Relaxed structures: K3Na2I5

In K3Na2I5, one I atom in 15 (next to 4 K and 2 Na) was replaced by S or Te. All runs used one cell of 30 atoms, in which the atoms and the lattice relaxed.

K3Na2I5 (started in Immm), relaxed in HISS:
{"group": "C2/m", "cell": {"a": 8.422, "b": 24.389, "c": 4.785, "beta": 124.61}, "sites": [["I", "2d", 0, 0.5, 0.5], ["I", "4h", 0, 0.1086, 0.5], ["I", "4h", 0, 0.2902, 0.5], ["K", "2a", 0, 0, 0], ["K", "4g", 0, 0.394, 0], ["Na", "4g", 0, 0.2023, 0]]}

S substituting for I (next to 4 K and 2 Na) in K3Na2I5 (Immm), 1 in 15, spin-polarized, relaxed in HSE06:
30
Lattice="4.8196 6.9617 0 -9.5167 6.8763 0 -2.4098 -3.4808 12.1866" pbc="T T T"
I -4.736 3.411 0.029
K -4.738 6.905 0.011
I -4.74 10.399 0.029
K 0.15 6.911 0.114
K 4.71 6.984 0.114
K -2.333 3.377 2.579
K 2.374 3.556 2.579
I -7.149 6.926 2.645
I -2.327 6.884 2.645
K -2.328 10.386 2.589
S 2.43 6.947 2.683
Na -0.167 0.072 4.796
Na 0.208 6.862 4.796
Na -4.738 6.905 4.924
I -4.726 3.377 5.08
I 0.02 3.467 5.112
I -4.75 10.432 5.08
I -7.134 6.884 7.044
I -2.341 6.926 7.044
I -2.389 -0.014 7.078
Na -7.148 3.424 7.247
Na -2.381 3.483 7.28
Na -7.095 10.327 7.28
K -4.79 -0.018 9.585
I -9.556 3.401 9.569
I -4.74 3.446 9.569
I 0.02 3.467 9.555
K -9.505 6.866 9.585
K -4.738 6.905 9.599
I -2.389 -0.014 12.184

S substituting for I (next to 4 K and 2 Na) in K3Na2I5 (Immm), 1 in 15, spin-polarized, relaxed in PBEsol:
30
Lattice="4.7269 6.8081 0 -9.3807 6.7572 0 -2.3635 -3.404 11.9667" pbc="T T T"
I 0.012 3.396 0.009
K -4.678 6.774 0.004
I -4.67 10.189 0.009
I 0.041 10.168 0.009
K 0.146 6.78 0.152
K 4.605 6.819 0.152
K -2.329 3.289 2.521
K 2.353 3.502 2.521
K -2.315 10.178 2.535
I -2.329 6.731 2.589
I -7.028 6.817 2.589
S 2.376 6.8 2.656
Na -0.175 0.023 4.668
Na 0.199 6.768 4.668
Na -4.678 6.774 4.819
I -4.663 3.335 4.995
I 0.012 3.396 4.996
I -4.693 10.213 4.995
I -7.064 6.74 6.899
I -2.293 6.808 6.899
I -2.351 -0.008 6.962
Na -7.042 3.37 7.16
Na -2.336 3.407 7.163
Na -7.021 10.141 7.163
K -4.709 -0.007 9.421
I -9.427 3.354 9.415
I -4.656 3.386 9.415
I 0.012 3.396 9.401
K -9.374 6.747 9.421
K -4.678 6.774 9.394

S substituting for I (next to 4 K and 2 Na) in K3Na2I5 (Immm), 1 in 15, spin-polarized, relaxed in r2SCAN:
30
Lattice="4.7895 6.9041 0 -9.4686 6.8273 0 -2.3947 -3.4521 12.1142" pbc="T T T"
K -4.716 6.853 0.01
I -4.715 10.317 0.022
I 0.073 10.293 0.022
K 0.144 6.859 0.12
K 4.682 6.923 0.12
K -2.328 3.331 2.557
K 2.365 3.548 2.557
I -2.329 6.822 2.622
I -7.103 6.884 2.622
K -2.321 10.305 2.566
S 2.413 6.891 2.674
Na -0.156 0.056 4.759
Na 0.193 6.822 4.759
Na -4.716 6.853 4.883
I -4.706 3.357 5.047
I -4.726 10.349 5.047
I 0.018 3.439 5.071
I -2.376 -0.013 7.042
I -7.107 6.828 7.003
I -2.325 6.878 7.003
Na -7.111 3.401 7.223
Na -2.363 3.45 7.243
Na -7.069 10.256 7.243
K -4.761 -0.017 9.535
I -9.513 3.382 9.523
I -4.709 3.42 9.523
I 0.018 3.439 9.507
K -9.46 6.819 9.535
K -4.716 6.853 9.538
I -2.376 -0.013 12.113

S substituting for I (next to 4 K and 2 Na) in K3Na2I5 (Immm), 1 in 15, spin-polarized, relaxed in HISS:
30
Lattice="4.7956 6.9224 0 -9.4782 6.8436 0 -2.3978 -3.4612 12.128" pbc="T T T"
I -4.719 3.397 0.025
K -4.72 6.87 0.01
I -4.722 10.343 0.025
K 0.146 6.877 0.117
K 4.687 6.942 0.117
K -2.33 3.361 2.566
K 2.367 3.535 2.566
I -2.322 6.848 2.632
I -7.118 6.892 2.632
K -2.322 10.331 2.577
S 2.417 6.909 2.669
Na -0.161 0.062 4.767
Na 0.199 6.834 4.767
Na -4.72 6.87 4.894
I -4.709 3.371 5.06
I 0.019 3.448 5.083
I -4.731 10.369 5.06
I -2.379 -0.013 7.044
I -7.113 6.848 7.008
I -2.328 6.891 7.008
Na -7.118 3.409 7.221
Na -2.366 3.464 7.248
Na -7.074 10.275 7.248
K -4.768 -0.016 9.54
I -9.519 3.387 9.527
I -4.717 3.43 9.527
I 0.019 3.448 9.511
K -9.468 6.833 9.54
K -4.72 6.87 9.549
I -2.379 -0.013 12.127

Te substituting for I (next to 4 K and 2 Na) in K3Na2I5 (Immm), 1 in 15, spin-polarized, relaxed in HSE06:
30
Lattice="4.8834 6.9922 0 -9.7593 6.9862 0 -2.4417 -3.4961 12.0546" pbc="T T T"
K -9.728 6.989 0.069
K -0.029 6.988 0.069
K -2.437 10.484 2.528
K -2.443 3.488 2.59
K 2.445 3.502 2.59
I -7.247 6.986 2.587
I -2.51 6.991 2.587
Te 2.443 6.991 2.88
Na -9.592 7.002 4.806
Na -0.165 6.975 4.806
Na -4.878 6.988 4.882
I 0.001 3.495 5.103
I -4.917 3.566 5.07
I -4.839 10.411 5.07
I -2.44 -0.001 6.745
I -7.311 6.991 7.021
I -2.446 6.985 7.021
Na -7.32 3.492 7.185
Na -2.452 3.539 7.156
Na -7.305 10.437 7.156
I -9.79 3.505 9.443
I -4.85 3.479 9.443
K -4.838 -0.014 9.453
K -0.043 0.012 9.453
I 0.001 3.495 9.51
K -4.878 6.988 9.526
I -7.293 -0.013 12.036
I -2.44 -0.001 12.045
K -7.32 3.492 12.008
I -7.347 6.997 12.036

Te substituting for I (next to 4 K and 2 Na) in K3Na2I5 (Immm), 1 in 15, spin-polarized, relaxed in PBEsol:
30
Lattice="4.8284 6.8589 0 -9.6429 6.8486 0 -2.4142 -3.4295 11.7841" pbc="T T T"
K -0.023 0.003 0.118
K 0.027 6.853 0.118
K -2.41 3.41 2.532
K 2.415 3.445 2.532
I -7.133 6.851 2.5
I -2.505 6.853 2.5
K -2.405 10.281 2.452
Te 2.416 6.857 2.914
Na -9.435 6.846 4.659
Na -0.203 6.858 4.659
Na -4.819 6.852 4.759
I 0.002 3.428 4.989
I -4.867 3.492 4.951
I -4.772 10.212 4.951
I -2.412 -0.002 6.505
I -7.216 6.841 6.88
I -2.422 6.863 6.88
Na -2.42 3.498 7.007
Na -7.218 10.206 7.007
Na -7.233 3.423 7.055
K -4.771 -0.013 9.231
K -0.053 0.01 9.231
I -9.704 3.435 9.249
I -4.763 3.41 9.249
I 0.002 3.428 9.296
K -4.819 6.852 9.333
K -7.233 3.423 11.71
I -7.19 -0.015 11.757
I -2.412 -0.002 11.764
I -7.276 6.86 11.757

Te substituting for I (next to 4 K and 2 Na) in K3Na2I5 (Immm), 1 in 15, spin-polarized, relaxed in r2SCAN:
30
Lattice="4.8541 6.9427 0 -9.7009 6.9369 0 -2.427 -3.4714 11.9885" pbc="T T T"
K -9.682 6.938 0.077
K -0.016 6.94 0.077
K -2.422 10.41 2.505
K -2.425 3.473 2.565
I -7.198 6.932 2.569
I -2.501 6.945 2.569
K -7.273 10.405 2.565
Te 2.428 6.942 2.841
Na -9.536 6.938 4.771
Na -0.162 6.939 4.771
Na -4.849 6.939 4.851
I -4.885 3.524 5.033
I -4.813 10.353 5.033
I 0.001 3.47 5.062
I -2.426 -0.001 6.728
I -7.264 6.937 6.991
I -2.434 6.94 6.991
Na -2.433 3.512 7.128
Na -7.265 10.365 7.128
Na -7.276 3.467 7.157
K -4.808 -0.01 9.406
K -0.044 0.008 9.406
I -9.734 3.477 9.4
I -4.818 3.458 9.4
I 0.001 3.47 9.457
K -4.849 6.939 9.482
K -7.276 3.467 11.94
I -7.246 -0.009 11.968
I -2.426 -0.001 11.976
I -7.307 6.944 11.968

Te substituting for I (next to 4 K and 2 Na) in K3Na2I5 (Immm), 1 in 15, spin-polarized, relaxed in HISS:
30
Lattice="4.8597 6.9494 0 -9.716 6.9462 0 -2.4299 -3.4747 12.0175" pbc="T T T"
K -9.675 6.948 0.058
K -0.039 6.947 0.058
K -2.428 10.422 2.521
K -2.431 3.477 2.576
I -7.212 6.941 2.582
I -2.503 6.953 2.582
K -7.284 10.417 2.576
Te 2.43 6.949 2.842
Na -0.161 6.94 4.799
Na -9.554 6.955 4.799
Na -4.857 6.947 4.868
I -4.892 3.529 5.052
I 0.001 3.474 5.081
I -4.823 10.365 5.052
I -2.429 -0.001 6.752
I -2.44 6.942 7.002
I -7.275 6.953 7.002
Na -2.438 3.5 7.141
Na -7.277 10.395 7.141
Na -7.287 3.473 7.166
K -4.816 -0.012 9.425
K -0.042 0.011 9.425
I -9.74 3.484 9.412
I -4.835 3.461 9.412
I 0.001 3.474 9.478
K -4.857 6.947 9.498
I -7.259 -0.011 11.998
I -2.429 -0.001 12.008
K -7.287 3.473 11.973
I -7.315 6.956 11.998
